Relaxed structures from a DFT study of a regular O atom near the interface of amorphous SiO2 on amorphous InGaZnO4 (model 2)

They can include metastable forms and reference structures, such as a clean host or a free molecule. Learned potentials proposed many of the starting structures, and made any amorphous part.

A reaction's end (Ga20HIn20O150Si35Zn20, charge +1), relaxed in r2SCAN:
246
Lattice="11 0 0 0 11 0 0 0 26.7144" pbc="T T T"
In 0.001 9.037 0.048
In 8.401 5.78 0.069
Zn 9.03 1.166 0.228
O 6.992 1.45 0.175
O 3.538 9.046 0.162
O 7.257 3.949 0.535
Zn 10.741 3.519 0.6
O 6.714 6.901 0.735
O 6.8 9.477 0.897
Zn 5.888 0.156 0.959
O 9.748 10.55 0.98
Ga 2.553 10.511 1.099
Zn 2.668 7.556 1.233
O 9.748 7.817 1.286
Zn 2.374 2.55 1.699
O 3.958 6.234 1.694
O 4.229 0.059 1.799
O 9.569 2.417 1.809
O 1.45 9.172 1.818
O 1.04 4.08 2.002
O 1.621 0.85 2.146
O 9.089 5.336 2.081
In 8.502 9.235 2.241
Zn 10.725 6.555 2.318
Zn 10.572 0.721 2.432
In 7.906 3.448 2.573
In 5.725 6.668 2.577
O 3.509 3.303 3
O 1.488 6.825 2.959
In 2.841 5.235 3.184
O 6.615 2.025 3.378
O 7.47 7.657 3.436
Ga 4.568 10.275 3.467
O 8.96 10.82 3.53
O 6.764 5.081 3.63
Ga 1.635 8.585 3.634
O 3.544 8.761 3.71
O 6.371 10.207 3.747
In 0.066 3.589 3.761
Ga 8.501 6.006 3.806
Zn 4.826 2.395 4.024
Zn 1.929 0.804 4.197
O 0.201 1.638 4.289
Ga 7.387 0.67 4.395
O 9.168 4.08 4.393
O 4.442 6.258 4.421
O 10.058 6.774 4.415
O 3.846 0.63 4.5
O 0.932 10.006 4.626
Zn 10.102 0.099 5.149
O 1.547 4.629 5.088
Zn 6.896 8.702 5.084
Ga 5.75 5.151 5.309
Ga 3.74 7.732 5.441
O 8.629 1.341 5.638
O 4.59 3.65 5.614
O 1.812 7.775 5.558
O 5.039 9.039 5.959
Ga 2.783 3.624 6.14
In 0.256 6.331 6.065
O 6.666 6.755 6.1
O 8.31 9.591 6.086
O 6.155 0.964 6.25
O 2.447 1.804 6.409
In 9.048 3.242 6.384
O 7.067 4.245 6.388
In 4.27 0.102 6.531
Ga 1.106 9.479 6.468
O 0.001 10.972 6.936
O 4.01 6.712 7.044
O 9.581 5.31 7.098
Zn 6.152 2.702 7.203
Zn 7.842 0.398 7.271
Ga 7.776 5.822 7.269
O 2.699 9.855 7.304
Ga 0.898 1.481 7.433
O 10.892 3.011 7.413
O 10.879 8.332 7.445
Zn 5.618 7.795 7.458
Ga 9.068 8.858 7.548
O 2.815 4.152 7.908
O 8.06 2.282 8.114
O 1.036 6.115 8.164
Ga 2.92 6.005 8.279
O 8.231 7.416 8.327
O 4.39 0.611 8.633
Zn 10.932 4.528 8.617
Zn 3.316 2.473 8.818
O 8.377 10.133 8.77
O 5.439 3.032 8.966
O 7.226 5.282 9.017
O 1.639 1.445 9.132
O 5.411 8.69 9.076
Ga 0.645 7.805 9.222
In 3.552 9.691 9.206
O 2.604 7.641 9.591
Ga 8.598 2.685 9.799
O 4.174 5.597 9.798
Ga 8.714 6.209 9.806
Ga 5.846 4.537 9.909
O 0.539 9.561 10.02
Zn 9.852 10.546 9.996
O 9.475 4.388 10.137
H 3.725 4.795 10.127
O 9.921 1.475 10.213
O 10.321 7.078 10.255
In 7.061 8.996 10.253
In 5.259 1.357 10.436
Ga 0.639 1.984 10.547
O 3.737 2.815 10.794
O 0.985 3.783 10.912
O 7.328 2.186 11.093
O 3.467 10.555 11.1
Ga 3.595 7.085 11.228
O 7.84 7.153 11.156
O 6.09 10.63 11.294
O 8.738 9.756 11.509
O 5.96 4.74 11.717
Ga 2.618 3.785 11.801
In 1.529 10.117 11.772
Zn 10.513 4.673 11.929
O 5.206 7.83 11.896
O 0.933 1.121 12.136
O 2.968 5.603 12.23
In 9.615 7.957 12.261
O 2.611 8.239 12.346
In 7.622 0.411 12.428
Zn 6.929 3.392 12.715
In 6.661 6.431 12.764
In 4.348 9.62 12.814
O 10.706 6.296 12.874
Zn 1.365 7.049 13.267
O 0.25 9.067 13.324
O 6.146 1.834 13.469
O 8.068 4.766 13.533
O 2.558 3.37 13.554
O 10.306 3.467 13.629
O 8.986 0.742 13.835
O 8.112 7.613 13.822
O 2.41 10.47 13.828
In 0.86 2.069 13.971
O 5.591 10.475 14.191
In 3.441 5.077 14.301
O 5.258 6.204 14.405
Si 1.099 9.844 14.511
Si 9.146 4.12 14.594
Si 5.587 0.994 14.757
O 0.134 0.064 15.02
O 2.125 6.487 15.105
Si 9.485 10.998 15.15
O 4.128 1.526 15.234
O 8.904 9.522 15.337
O 8.245 3.053 15.422
Si 8.125 8.121 15.361
O 3.988 8.221 15.583
Si 5.265 7.224 15.707
O 1.597 2.418 15.8
O 9.836 5.022 15.768
O 6.562 8.14 15.809
O 1.389 8.892 15.772
O 6.578 1.16 16.041
Si 2.492 7.759 16.073
Si 3.137 2.39 16.16
O 3.84 3.973 16.171
O 9.167 0.824 16.488
Si 7.953 1.885 16.498
O 8.852 7.249 16.487
O 5.04 6.214 16.948
Si 9.373 5.853 17.09
Si 4.614 4.737 17.445
O 2.549 7.521 17.648
O 3.18 1.937 17.696
O 5.892 3.896 17.863
O 8.197 5.095 17.9
O 7.955 2.447 18.005
O 10.531 6.185 18.166
O 0.749 0.772 18.426
Si 7.375 3.854 18.524
O 3.606 4.834 18.671
Si 2.018 1.763 18.807
Si 2.564 7.92 19.222
O 1.395 3.182 19.265
O 9.863 9.771 19.272
O 2.977 9.457 19.477
Si 10.85 0.049 19.584
Si 10.836 6.547 19.728
O 1.114 7.526 19.788
O 2.886 1.081 19.996
O 3.636 7.043 20.032
O 7.355 3.884 20.13
Si 3.776 5.45 20.172
O 9.916 1.134 20.367
O 0.104 5.138 20.503
O 9.671 7.423 20.453
Si 9.278 8.989 20.619
Si 2.549 10.604 20.553
Si 1.241 3.986 20.664
O 5.237 5.231 20.744
O 0.951 10.508 20.656
O 7.685 9.054 20.974
O 2.63 4.74 21.051
Si 6.485 4.453 21.378
Si 9.384 0.591 21.81
O 0.969 2.858 21.789
O 7.761 0.543 21.911
O 9.809 9.977 21.852
O 3.182 10.476 22.003
O 7.341 5.483 22.246
Si 7.231 10.016 22.234
O 5.881 3.243 22.258
O 5.64 9.877 22.331
O 10.031 1.513 22.964
Si 4.396 10.614 23.036
Si 0.456 2.261 23.191
O 4.87 1.109 23.398
O 9.62 4.988 23.4
O 8.818 7.407 23.364
Si 8.26 5.883 23.512
Si 5.315 2.634 23.622
O 7.831 9.731 23.724
O 1.387 1.217 24.034
O 3.964 3.379 24.191
O 0.475 3.481 24.238
O 0.941 6.012 24.284
Si 8.872 8.668 24.379
O 3.889 9.928 24.399
Si 10.779 4.898 24.496
O 6.467 2.815 24.762
O 3.213 7.356 24.816
O 10.31 9.18 24.831
O 7.549 5.632 24.913
Si 2.054 6.377 25.399
O 5.586 8.318 25.448
Si 4.005 8.661 25.38
Si 1.216 1.266 25.658
Si 3.472 3.532 25.72
O 8.172 8.172 25.792
O 2.753 4.963 25.926
O 10.236 4.915 26.049
O 10.799 1.833 26.208
O 2.393 2.362 26.259
O 1.541 10.805 26.265
Si 6.375 2.908 26.38
Si 6.745 8.246 26.538
O 1.3 7.148 26.607
O 4.769 3.187 26.681

A reaction's end (Ga20HIn20O150Si35Zn20, charge +1), relaxed in HSE06:
246
Lattice="11 0 0 0 11 0 0 0 26.7144" pbc="T T T"
In 8.347 5.681 0.038
O 6.951 1.402 0.133
In 10.998 9.039 0.059
O 3.541 9.058 0.125
Zn 9.009 1.144 0.194
O 7.228 3.894 0.533
Zn 10.713 3.504 0.609
O 6.736 6.865 0.731
Zn 5.866 0.085 0.908
O 6.814 9.43 0.905
O 9.745 10.551 0.974
Ga 2.551 10.523 1.086
Zn 2.688 7.571 1.216
O 9.794 7.859 1.341
Zn 2.347 2.583 1.702
O 3.988 6.266 1.71
O 4.229 0.029 1.794
O 9.508 2.391 1.752
O 1.471 9.177 1.804
O 0.99 4.081 2.02
O 1.629 0.865 2.126
O 9.065 5.331 2.052
In 8.52 9.235 2.25
Zn 10.743 6.525 2.298
Zn 10.557 0.751 2.41
In 7.913 3.435 2.587
In 5.756 6.665 2.58
O 1.51 6.829 2.948
O 3.495 3.342 2.991
In 2.876 5.273 3.195
O 6.612 2.043 3.399
O 7.478 7.656 3.448
Ga 4.558 10.281 3.474
O 8.941 10.818 3.531
O 6.779 5.087 3.639
Ga 1.634 8.591 3.622
O 3.531 8.776 3.728
In 0.106 3.623 3.823
Ga 8.514 6.001 3.784
O 6.354 10.208 3.769
Zn 4.808 2.414 4.014
Zn 1.915 0.795 4.178
O 0.19 1.652 4.245
Ga 7.376 0.67 4.389
O 9.177 4.052 4.374
O 4.459 6.277 4.417
O 10.086 6.71 4.405
O 3.838 0.642 4.496
O 0.921 10.009 4.608
Zn 10.103 0.128 5.135
O 1.561 4.647 5.108
Zn 6.878 8.703 5.106
Ga 5.758 5.168 5.313
Ga 3.721 7.739 5.442
O 1.787 7.797 5.548
O 8.61 1.336 5.64
O 4.592 3.677 5.607
O 5.019 9.038 5.975
In 0.271 6.347 6.079
O 6.646 6.741 6.143
O 8.29 9.574 6.125
Ga 2.798 3.645 6.166
O 6.14 0.962 6.257
O 2.433 1.83 6.388
In 9.026 3.234 6.374
O 7.074 4.244 6.391
In 4.262 0.11 6.523
Ga 1.1 9.493 6.457
O 0.009 10.99 6.913
O 3.946 6.712 7.025
O 9.576 5.31 7.08
Zn 6.145 2.702 7.187
Zn 7.829 0.376 7.266
Ga 7.775 5.81 7.289
O 2.687 9.896 7.293
Ga 0.902 1.494 7.421
O 10.863 3.002 7.393
Zn 5.547 7.768 7.477
O 10.875 8.356 7.467
Ga 9.056 8.845 7.58
O 2.816 4.152 7.928
O 8.04 2.272 8.127
O 1.044 6.121 8.165
Ga 2.943 5.996 8.352
O 8.238 7.389 8.351
O 4.399 0.609 8.627
Zn 10.938 4.54 8.562
O 8.363 10.115 8.797
Zn 3.298 2.498 8.88
O 5.383 3.077 8.931
O 7.224 5.238 9.043
O 1.62 1.462 9.127
O 5.418 8.71 9.08
Ga 0.638 7.825 9.229
In 3.559 9.695 9.179
O 2.544 7.737 9.575
Ga 5.634 4.688 9.725
Ga 8.605 2.717 9.79
O 4.216 5.837 9.754
Ga 8.709 6.193 9.815
Zn 9.802 10.585 10.037
O 9.503 4.399 10.126
O 0.446 9.554 10.107
O 9.922 1.513 10.238
O 10.313 7.073 10.255
In 7.039 8.99 10.275
In 5.35 1.386 10.351
Ga 0.654 1.982 10.566
O 3.768 2.633 10.871
O 1.055 3.78 10.925
O 7.34 2.228 11.1
Ga 3.686 7.074 11.146
O 3.45 10.456 11.095
O 7.845 7.123 11.184
O 6.102 10.673 11.254
O 8.692 9.738 11.544
Ga 2.727 3.79 11.733
O 5.888 4.791 11.676
In 1.54 10.09 11.768
Zn 10.584 4.699 11.89
H 4.933 4.935 11.937
O 5.278 7.877 11.923
O 0.928 1.099 12.15
O 3.447 5.467 12.223
In 9.64 7.962 12.215
O 2.654 8.12 12.332
In 7.584 0.401 12.451
Zn 6.964 3.39 12.686
In 6.708 6.532 12.843
In 4.346 9.611 12.8
O 10.739 6.315 12.851
Zn 1.32 7.164 13.348
O 0.292 9.041 13.365
O 6.159 1.872 13.479
O 2.458 3.479 13.509
O 8.014 4.798 13.516
O 10.258 3.499 13.607
O 8.972 0.723 13.825
O 2.447 10.424 13.805
In 0.847 2.142 13.927
O 8.193 7.641 13.863
O 5.6 10.511 14.145
In 3.401 5.108 14.335
O 5.283 6.212 14.43
Si 1.131 9.869 14.524
Si 9.111 4.154 14.573
Si 5.594 1.015 14.745
O 0.151 0.086 14.988
Si 9.506 0.022 15.144
O 2.131 6.543 15.123
O 4.14 1.558 15.218
O 8.214 3.084 15.396
Si 8.168 8.15 15.4
O 8.93 9.554 15.396
O 4.027 8.233 15.614
O 9.791 5.059 15.745
Si 5.295 7.228 15.729
O 1.609 2.425 15.755
O 6.595 8.142 15.813
O 1.441 8.952 15.808
O 6.59 1.158 16.026
Si 3.136 2.402 16.146
Si 2.527 7.802 16.099
O 3.829 3.992 16.172
O 9.198 0.885 16.457
Si 7.955 1.907 16.472
O 8.878 7.283 16.536
O 5.061 6.215 16.962
Si 9.366 5.861 17.098
Si 4.616 4.742 17.448
O 3.172 1.938 17.674
O 2.576 7.525 17.661
O 5.887 3.889 17.854
O 8.181 5.106 17.891
O 7.957 2.463 17.979
O 10.537 6.146 18.167
O 0.762 0.77 18.42
Si 7.369 3.858 18.512
O 3.615 4.845 18.675
Si 2.028 1.759 18.8
Si 2.576 7.915 19.235
O 1.412 3.175 19.266
O 9.888 9.767 19.254
O 2.992 9.448 19.48
Si 10.867 0.044 19.576
Si 10.848 6.533 19.721
O 1.121 7.516 19.771
O 2.909 1.071 19.972
O 7.351 3.879 20.114
O 3.636 7.038 20.055
Si 3.783 5.447 20.181
O 9.927 1.126 20.348
O 9.687 7.42 20.43
O 0.124 5.133 20.5
Si 2.568 10.604 20.543
Si 9.297 8.985 20.595
O 0.972 10.513 20.645
Si 1.254 3.977 20.664
O 5.244 5.228 20.744
O 7.707 9.048 20.947
O 2.642 4.728 21.052
Si 6.492 4.447 21.369
Si 9.397 0.583 21.79
O 0.975 2.853 21.784
O 9.826 9.973 21.825
O 7.779 0.529 21.89
O 3.206 10.477 21.988
O 7.357 5.479 22.22
Si 7.257 10.002 22.212
O 5.893 3.241 22.25
O 5.667 9.87 22.298
O 10.037 1.507 22.94
Si 4.427 10.602 23.011
Si 0.454 2.259 23.182
O 4.892 1.098 23.372
O 9.618 4.983 23.396
O 8.824 7.394 23.36
Si 8.261 5.875 23.495
Si 5.319 2.624 23.606
O 7.854 9.714 23.7
O 1.381 1.218 24.024
O 3.963 3.357 24.167
O 0.464 3.478 24.223
O 0.936 6.001 24.286
Si 8.881 8.65 24.377
O 3.937 9.905 24.369
Si 10.773 4.892 24.493
O 6.46 2.805 24.751
O 3.215 7.353 24.789
O 10.312 9.158 24.843
O 7.528 5.618 24.879
Si 2.062 6.376 25.383
Si 4.018 8.647 25.36
O 5.592 8.283 25.462
Si 1.209 1.275 25.648
Si 3.467 3.525 25.692
O 8.178 8.152 25.782
O 2.776 4.967 25.894
O 10.216 4.902 26.037
O 10.791 1.831 26.188
O 2.376 2.38 26.239
O 1.545 10.819 26.255
Si 6.349 2.863 26.367
Si 6.761 8.208 26.539
O 1.32 7.144 26.593
O 4.751 3.162 26.655

A reaction's end (Ga20HIn20O150Si35Zn20, charge +1), relaxed in HSE06:
246
Lattice="11 0 0 0 11 0 0 0 26.7144" pbc="T T T"
In 8.345 5.684 0.026
In 0.008 9.041 0.048
O 6.95 1.403 0.143
O 3.552 9.06 0.128
Zn 9.008 1.147 0.187
O 7.229 3.896 0.53
Zn 10.715 3.505 0.604
O 6.734 6.867 0.725
Zn 5.866 0.082 0.914
O 6.821 9.432 0.898
O 9.75 10.552 0.959
Ga 2.558 10.522 1.083
Zn 2.696 7.573 1.217
O 9.81 7.862 1.334
Zn 2.352 2.589 1.698
O 3.992 6.268 1.718
O 4.229 0.034 1.804
O 9.511 2.392 1.752
O 1.482 9.178 1.809
O 0.99 4.085 2.017
O 9.066 5.338 2.041
O 1.626 0.868 2.116
In 8.534 9.237 2.233
Zn 10.757 6.52 2.279
Zn 10.559 0.753 2.4
In 7.918 3.446 2.579
In 5.761 6.676 2.578
O 3.491 3.339 3.001
O 1.515 6.827 2.954
In 2.886 5.275 3.206
O 6.615 2.056 3.399
O 7.484 7.67 3.432
Ga 4.563 10.293 3.489
O 8.96 10.825 3.514
O 6.785 5.099 3.635
Ga 1.647 8.586 3.625
O 3.544 8.781 3.732
In 0.117 3.618 3.822
Ga 8.519 6.015 3.769
O 6.362 10.228 3.763
Zn 4.812 2.419 4.027
Zn 1.919 0.776 4.146
O 0.209 1.651 4.259
Ga 7.401 0.68 4.362
O 9.188 4.061 4.363
O 4.463 6.286 4.429
O 10.086 6.73 4.39
O 3.831 0.648 4.512
O 0.936 10.002 4.615
Zn 10.108 0.124 5.138
O 1.569 4.65 5.109
Zn 6.896 8.72 5.088
Ga 5.769 5.175 5.311
Ga 3.743 7.754 5.449
O 8.611 1.345 5.626
O 4.593 3.692 5.606
O 1.812 7.791 5.558
O 5.037 9.06 5.969
In 0.263 6.36 6.062
O 6.662 6.761 6.118
O 8.315 9.596 6.091
Ga 2.805 3.656 6.17
O 6.13 0.984 6.292
In 9.034 3.245 6.361
O 7.08 4.258 6.388
O 2.479 1.844 6.463
Ga 1.121 9.499 6.466
In 4.255 0.135 6.551
O 0.03 0 6.91
O 9.583 5.321 7.058
O 3.986 6.745 7.056
Zn 6.168 2.722 7.223
Zn 7.827 0.4 7.259
Ga 7.787 5.833 7.269
O 2.708 9.871 7.323
Ga 0.902 1.509 7.434
O 10.883 3.027 7.367
O 10.888 8.364 7.449
Zn 5.601 7.81 7.463
Ga 9.075 8.868 7.549
O 2.824 4.188 7.931
O 8.076 2.295 8.113
O 1.02 6.137 8.156
Ga 2.905 6.038 8.297
O 8.257 7.417 8.315
Zn 10.891 4.552 8.565
O 4.376 0.629 8.663
Zn 3.295 2.486 8.84
O 8.38 10.135 8.769
O 5.45 3.065 8.982
O 7.228 5.309 9.016
O 1.607 1.485 9.142
O 5.418 8.702 9.088
Ga 0.631 7.822 9.231
In 3.571 9.7 9.22
O 2.587 7.638 9.609
Ga 8.607 2.699 9.8
O 4.171 5.614 9.814
Ga 8.703 6.236 9.815
Ga 5.846 4.578 9.912
O 0.521 9.568 10.04
Zn 9.839 10.56 10.013
O 9.482 4.406 10.119
H 3.723 4.81 10.124
O 9.918 1.488 10.229
In 7.062 9.036 10.248
O 10.304 7.103 10.262
In 5.298 1.402 10.413
Ga 0.632 1.981 10.583
O 3.747 2.806 10.809
O 0.99 3.76 10.983
O 7.342 2.206 11.099
O 3.438 10.492 11.12
O 7.812 7.182 11.154
Ga 3.561 7.085 11.258
O 6.096 10.673 11.254
O 8.717 9.765 11.517
O 5.986 4.764 11.717
Ga 2.638 3.771 11.827
In 1.507 10.097 11.788
Zn 10.513 4.672 11.943
O 5.161 7.834 11.933
O 0.924 1.101 12.162
O 2.983 5.583 12.246
In 9.585 7.968 12.266
In 7.598 0.419 12.432
O 2.566 8.216 12.375
Zn 6.929 3.405 12.724
In 6.635 6.454 12.766
In 4.296 9.603 12.844
O 10.668 6.31 12.866
Zn 1.315 7.056 13.314
O 0.225 9.065 13.34
O 6.151 1.838 13.475
O 2.569 3.371 13.58
O 10.298 3.447 13.644
O 8.06 4.752 13.577
O 8.085 7.616 13.825
O 2.389 10.451 13.842
O 8.932 0.678 13.868
In 0.866 2.076 13.98
O 5.562 10.484 14.164
In 3.431 5.086 14.315
O 5.248 6.204 14.418
Si 1.075 9.839 14.523
Si 9.144 4.096 14.616
Si 5.579 0.992 14.749
O 0.113 0.057 15.029
O 2.116 6.484 15.119
O 4.131 1.535 15.231
Si 9.468 10.958 15.174
Si 8.108 8.095 15.373
O 8.934 9.466 15.378
O 8.266 3.019 15.452
O 3.976 8.217 15.585
Si 5.255 7.224 15.714
O 1.603 2.402 15.804
O 9.851 4.993 15.782
O 6.544 8.149 15.811
O 1.377 8.883 15.778
O 6.567 1.136 16.033
Si 2.484 7.758 16.079
Si 3.142 2.393 16.16
O 3.834 3.977 16.178
O 9.14 0.773 16.513
Si 7.941 1.846 16.508
O 8.791 7.181 16.487
O 5.034 6.216 16.953
Si 9.377 5.819 17.098
Si 4.62 4.736 17.445
O 2.551 7.518 17.65
O 3.192 1.935 17.694
O 5.908 3.904 17.838
O 8.243 5.034 17.932
O 7.92 2.397 18.017
O 10.535 6.2 18.154
O 0.766 0.774 18.425
Si 7.373 3.818 18.526
O 3.629 4.828 18.682
Si 2.035 1.76 18.805
Si 2.573 7.917 19.22
O 1.415 3.177 19.268
O 9.883 9.775 19.257
O 2.989 9.451 19.465
Si 10.868 0.048 19.576
Si 10.846 6.549 19.714
O 1.125 7.523 19.782
O 2.904 1.072 19.987
O 3.643 7.043 20.03
O 7.327 3.85 20.126
Si 3.784 5.453 20.178
O 9.932 1.131 20.354
O 9.687 7.43 20.438
O 0.114 5.138 20.479
Si 2.564 10.597 20.538
Si 9.296 8.993 20.598
O 0.969 10.506 20.645
Si 1.25 3.99 20.657
O 5.238 5.239 20.762
O 2.632 4.749 21.048
O 7.706 9.057 20.952
Si 6.482 4.442 21.373
Si 9.4 0.589 21.794
O 0.971 2.873 21.787
O 9.824 9.979 21.831
O 7.782 0.537 21.902
O 3.204 10.458 21.983
O 7.362 5.468 22.216
Si 7.259 10.009 22.217
O 5.878 3.242 22.259
O 5.67 9.877 22.307
O 10.041 1.513 22.945
Si 4.419 10.6 23.009
Si 0.458 2.268 23.181
O 4.871 1.099 23.376
O 9.624 4.985 23.396
O 8.821 7.392 23.356
Si 8.263 5.871 23.488
Si 5.306 2.621 23.611
O 7.855 9.715 23.706
O 1.386 1.225 24.024
O 3.956 3.361 24.176
O 0.47 3.48 24.232
O 0.941 6.005 24.29
Si 8.883 8.648 24.372
O 3.929 9.904 24.368
Si 10.777 4.895 24.494
O 6.45 2.795 24.756
O 3.222 7.35 24.797
O 10.317 9.152 24.836
O 7.527 5.612 24.872
Si 2.065 6.377 25.388
Si 4.023 8.648 25.359
O 5.598 8.289 25.455
Si 1.21 1.275 25.646
Si 3.465 3.527 25.7
O 8.185 8.146 25.781
O 2.774 4.968 25.907
O 10.218 4.907 26.038
O 10.793 1.829 26.189
O 2.375 2.379 26.246
O 1.549 10.818 26.252
Si 6.346 2.862 26.371
Si 6.765 8.21 26.532
O 1.325 7.147 26.599
O 4.749 3.164 26.665
